Relaxed structures: Tl2HgSiTe4

One point defect at a time was put into Tl2HgSiTe4: Si vacancy; Hg vacancy; H interstitial. The perfect cell has 32 atoms. Its lattice was held, and the atoms relaxed.

Tl2HgSiTe4 (I-42m), relaxed in r2SCAN:
{"group": "I-42m", "cell": {"a": 8.552, "c": 7.154}, "sites": [["Hg", "2a", 0, 0, 0], ["Si", "2b", 0, 0, 0.5], ["Te", "8i", 0.1678, 0.1678, 0.7148], ["Tl", "4c", 0, 0.5, 0]]}

Tl2HgSiTe4 (I-42m), relaxed in r2SCAN+rVV10:
{"group": "I-42m", "cell": {"a": 8.421, "c": 7.092}, "sites": [["Hg", "2a", 0, 0, 0], ["Si", "2b", 0, 0, 0.5], ["Te", "8i", 0.1708, 0.1708, 0.7161], ["Tl", "4c", 0, 0.5, 0]]}

A neutral Si vacancy in Tl2HgSiTe4 (I-42m), 32-atom cell, relaxed in r2SCAN:
31
Lattice="-8.5517 0 7.1538 -8.5517 0 -7.1538 0 -8.5517 7.1538" pbc="T T T"
Tl -8.551 -3.929 -3.582
Te -10.25 -1.61 -1.887
Te -5.691 -3.019 -1.549
Tl -8.556 -3.992 -0.042
Tl -4.275 -0.405 -0.006
Tl -12.826 -0.167 -0.004
Hg -8.205 -8.475 0.243
Te -10.318 -6.854 1.205
Te -5.753 -5.879 1.526
Te -2.86 -3.018 1.539
Te -11.401 -2.871 1.461
Te -15.402 -1.61 1.877
Te -7.138 -1.532 2.027
Hg -4.939 -3.822 3.275
Tl -12.761 -8.442 3.546
Tl -4.344 -8.443 3.6
Tl -8.552 -4.231 3.571
Si -8.552 -0.11 3.573
Hg -12.164 -3.823 3.868
Te -15.667 -7.197 5.056
Te -9.966 -1.533 5.117
Te -11.348 -5.879 5.618
Te -5.703 -2.87 5.681
Te -6.787 -6.854 5.938
Te -2.662 -5.902 5.904
Hg -8.898 -8.477 6.905
Si -12.827 -4.486 7.149
Si -4.275 -4.356 7.147
Tl -8.547 -3.993 7.185
Te -5.888 -5.902 8.391
Te -9.988 -7.197 9.243

A neutral Si vacancy in Tl2HgSiTe4 (I-42m), 32-atom cell, relaxed in r2SCAN+rVV10:
31
Lattice="-8.4205 0 7.0916 -8.4205 0 -7.0916 0 -8.4205 7.0916" pbc="T T T"
Tl -8.419 -3.986 -3.552
Te -10.106 -1.614 -1.901
Te -5.631 -2.938 -1.557
Tl -8.389 -3.992 -0.044
Tl -4.211 -0.378 -0.004
Tl -12.631 -0.126 -0.006
Hg -8.131 -8.407 0.239
Te -10.165 -6.726 1.235
Te -11.168 -2.773 1.436
Te -5.687 -5.8 1.527
Te -2.79 -2.939 1.546
Te -15.152 -1.616 1.887
Te -7.023 -1.493 1.987
Hg -4.845 -3.763 3.282
Tl -12.55 -8.322 3.499
Tl -8.418 -4.224 3.539
Si -8.42 -0.061 3.541
Tl -4.291 -8.321 3.582
Hg -11.987 -3.755 3.805
Te -15.402 -7.038 5.038
Te -9.817 -1.491 5.097
Te -11.155 -5.799 5.554
Te -5.672 -2.775 5.646
Te -2.618 -5.812 5.839
Te -6.675 -6.727 5.85
Hg -8.712 -8.407 6.844
Si -12.631 -4.399 7.086
Si -4.211 -4.248 7.089
Tl -8.454 -3.995 7.122
Te -5.804 -5.812 8.338
Te -9.86 -7.039 9.135

A neutral Hg vacancy in Tl2HgSiTe4 (I-42m), 32-atom cell, spin-polarized, relaxed in r2SCAN:
{"group": "I-4m2", "cell": {"a": 12.094, "c": 14.308}, "sites": [["Hg", "2b", 0, 0, 0.5], ["Hg", "2c", 0, 0.5, 0.25], ["Hg", "2d", 0, 0.5, 0.75], ["Si", "4e", 0, 0, 0.2488], ["Si", "4f", 0, 0.5, 0.5012], ["Te", "8i", 0, 0.1665, 0.1434], ["Te", "8i", 0, 0.1677, 0.6428], ["Te", "8i", 0, 0.3319, 0.8908], ["Te", "8i", 0, 0.3322, 0.3937], ["Tl", "8g", 0.2361, 0.2361, 0], ["Tl", "8h", 0.2433, 0.2567, 0.25]]}

A neutral Hg vacancy in Tl2HgSiTe4 (I-42m), 32-atom cell, spin-polarized, relaxed in PBEsol:
{"group": "I-4m2", "cell": {"a": 11.775, "c": 13.97}, "sites": [["Hg", "2b", 0, 0, 0.5], ["Hg", "2c", 0, 0.5, 0.25], ["Hg", "2d", 0, 0.5, 0.75], ["Si", "4e", 0, 0, 0.2462], ["Si", "4f", 0, 0.5, 0.502], ["Te", "8i", 0, 0.1736, 0.6422], ["Te", "8i", 0, 0.1758, 0.1432], ["Te", "8i", 0, 0.325, 0.889], ["Te", "8i", 0, 0.326, 0.3927], ["Tl", "8g", 0.2388, 0.2388, 0], ["Tl", "8h", 0.2454, 0.2546, 0.25]]}

A neutral Hg vacancy in Tl2HgSiTe4 (I-42m), 32-atom cell, spin-polarized, relaxed in r2SCAN+rVV10:
{"group": "I-4m2", "cell": {"a": 11.908, "c": 14.183}, "sites": [["Hg", "2b", 0, 0, 0.5], ["Hg", "2c", 0, 0.5, 0.25], ["Hg", "2d", 0, 0.5, 0.75], ["Si", "4e", 0, 0, 0.2479], ["Si", "4f", 0, 0.5, 0.5017], ["Te", "8i", 0, 0.1689, 0.1414], ["Te", "8i", 0, 0.1707, 0.6424], ["Te", "8i", 0, 0.3286, 0.8901], ["Te", "8i", 0, 0.3292, 0.3932], ["Tl", "8g", 0.2396, 0.2396, 0], ["Tl", "8h", 0.244, 0.256, 0.25]]}

A neutral H interstitial in Tl2HgSiTe4 (I-42m), 32-atom cell, spin-polarized, relaxed in r2SCAN:
33
Lattice="-8.5517 0 7.1538 -8.5517 0 -7.1538 0 -8.5517 7.1538" pbc="T T T"
Si -8.725 -0.173 -3.834
Te -9.98 -1.428 -2.037
Te -5.754 -2.867 -1.511
Si -4.317 -4.317 0.002
Tl -8.569 -4.23 -0.001
Tl -4.141 -0.079 -0.019
Tl -12.782 -0.018 -0.001
Te -5.776 -5.776 1.514
Te -11.414 -2.863 1.549
Te -2.897 -2.897 1.567
Te -10.106 -7.178 1.898
Te -15.729 -1.554 1.898
Te -7.19 -1.525 2.016
Si -8.625 -0.074 3.514
Tl -4.388 -0.119 3.529
Tl -4.386 -8.484 3.619
Tl -8.484 -4.386 3.619
Hg -4.362 -4.362 3.563
Hg -12.855 -4.303 3.595
H -7.801 -7.801 4.072
Te -15.712 -7.16 5.012
Te -10.057 -1.506 5.052
Te -11.419 -5.754 5.643
Te -2.804 -5.691 5.576
Te -5.691 -2.804 5.576
Te -6.733 -6.733 5.85
Hg -8.562 -0.01 7.046
Hg -8.504 -8.504 7.051
Si -4.246 -4.246 7.099
Tl -8.631 -4.141 7.135
Te -5.716 -5.716 8.594
Te -10.077 -7.19 9.17
Tl -8.671 -4.388 10.683

A neutral H interstitial in Tl2HgSiTe4 (I-42m), 32-atom cell, spin-polarized, relaxed in PBEsol:
33
Lattice="-8.3262 0 6.985 -8.3262 0 -6.985 0 -8.3262 6.985" pbc="T T T"
Si -8.516 -0.19 -3.753
Te -9.782 -1.456 -1.96
Te -5.643 -2.723 -1.486
Si -4.189 -4.189 0.004
Tl -8.351 -4.146 -0.007
Tl -4.063 -0.076 -0.005
Tl -12.472 -0.024 -0.007
Te -5.673 -5.673 1.468
Te -11.053 -2.727 1.515
Te -2.761 -2.761 1.567
Te -9.888 -6.924 1.835
Te -15.251 -1.562 1.835
Te -6.939 -1.525 1.945
Si -8.384 -0.058 3.434
Tl -4.28 -8.269 3.53
Tl -8.269 -4.28 3.53
Hg -4.257 -4.257 3.476
Hg -12.503 -4.177 3.517
Tl -4.249 -0.092 3.452
H -7.563 -7.563 3.996
Te -15.236 -6.909 4.924
Te -9.838 -1.512 4.947
Te -2.696 -5.611 5.427
Te -5.611 -2.696 5.427
Te -11.049 -5.643 5.499
Te -6.538 -6.538 5.647
Hg -8.288 -8.288 6.891
Si -4.144 -4.144 6.937
Hg -8.347 -0.02 6.88
Tl -8.402 -4.063 6.98
Te -5.609 -5.609 8.443
Te -9.851 -6.939 8.93
Tl -8.418 -4.249 10.437

A neutral H interstitial in Tl2HgSiTe4 (I-42m), 32-atom cell, spin-polarized, relaxed in r2SCAN+rVV10:
33
Lattice="-8.4205 0 7.0916 -8.4205 0 -7.0916 0 -8.4205 7.0916" pbc="T T T"
Si -8.603 -0.183 -3.806
Te -9.862 -1.441 -2.016
Te -5.691 -2.796 -1.509
Si -4.25 -4.25 0.001
Si -12.601 -4.181 -0.047
Tl -8.442 -4.185 0
Tl -4.094 -0.08 -0.012
Tl -12.605 -0.022 0
Te -5.714 -5.714 1.504
Te -11.209 -2.788 1.545
Te -2.83 -2.83 1.565
Te -9.972 -7.033 1.877
Te -15.454 -1.552 1.877
Te -7.047 -1.516 1.987
Hg -4.299 -4.299 3.534
Si -8.482 -0.062 3.483
Tl -4.304 -0.089 3.501
Tl -4.331 -8.36 3.59
Tl -8.36 -4.331 3.59
Hg -12.652 -4.231 3.565
H -7.675 -7.675 4.036
Te -15.438 -7.017 4.985
Te -9.92 -1.499 5.014
Te -2.74 -5.631 5.522
Te -5.631 -2.74 5.522
Te -11.217 -5.691 5.583
Te -6.624 -6.624 5.762
Hg -8.382 -8.382 6.986
Hg -8.433 -0.012 6.987
Tl -8.501 -4.094 7.08
Te -5.648 -5.648 8.543
Te -9.937 -7.047 9.079
Tl -8.51 -4.304 10.593
